Relaxed crystal structures

Nd2FeAlO6 (P21/c), relaxed in r2SCAN+U:
{"group": "P2_1/n", "cell": {"a": 5.416, "b": 5.457, "c": 7.673, "beta": 90.13}, "sites": [["Nd", "4e", 0.9911, 0.037, 0.2502], ["Fe", "2c", 0, 0.5, 0], ["Al", "2b", 0.5, 0, 0], ["O", "4e", 0.075, 0.485, 0.2572], ["O", "4e", 0.71, 0.2768, 0.0408], ["O", "4e", 0.725, 0.2897, 0.4601]]}

Nd2FeAlO6 (P21/c), relaxed in HSE06:
{"group": "P2_1/n", "cell": {"a": 5.394, "b": 5.457, "c": 7.653, "beta": 90.11}, "sites": [["Nd", "4e", 0.9906, 0.04, 0.2503], ["Fe", "2c", 0, 0.5, 0], ["Al", "2b", 0.5, 0, 0], ["O", "4e", 0.0754, 0.4838, 0.2567], ["O", "4e", 0.7089, 0.2787, 0.041], ["O", "4e", 0.7227, 0.2913, 0.46]]}

Nd2FeAlO6 (P21/m), relaxed in r2SCAN+U:
{"group": "P2_1/m", "cell": {"a": 5.454, "b": 7.682, "c": 5.411, "beta": 89.94}, "sites": [["Nd", "2e", 0.0355, 0.25, 0.9907], ["Nd", "2e", 0.5388, 0.25, 0.5087], ["Fe", "2b", 0.5, 0, 0], ["Al", "2c", 0, 0, 0.5], ["O", "2e", 0.4854, 0.25, 0.074], ["O", "2e", 0.9856, 0.25, 0.4251], ["O", "4f", 0.276, 0.0396, 0.7089], ["O", "4f", 0.7909, 0.0404, 0.7742]]}
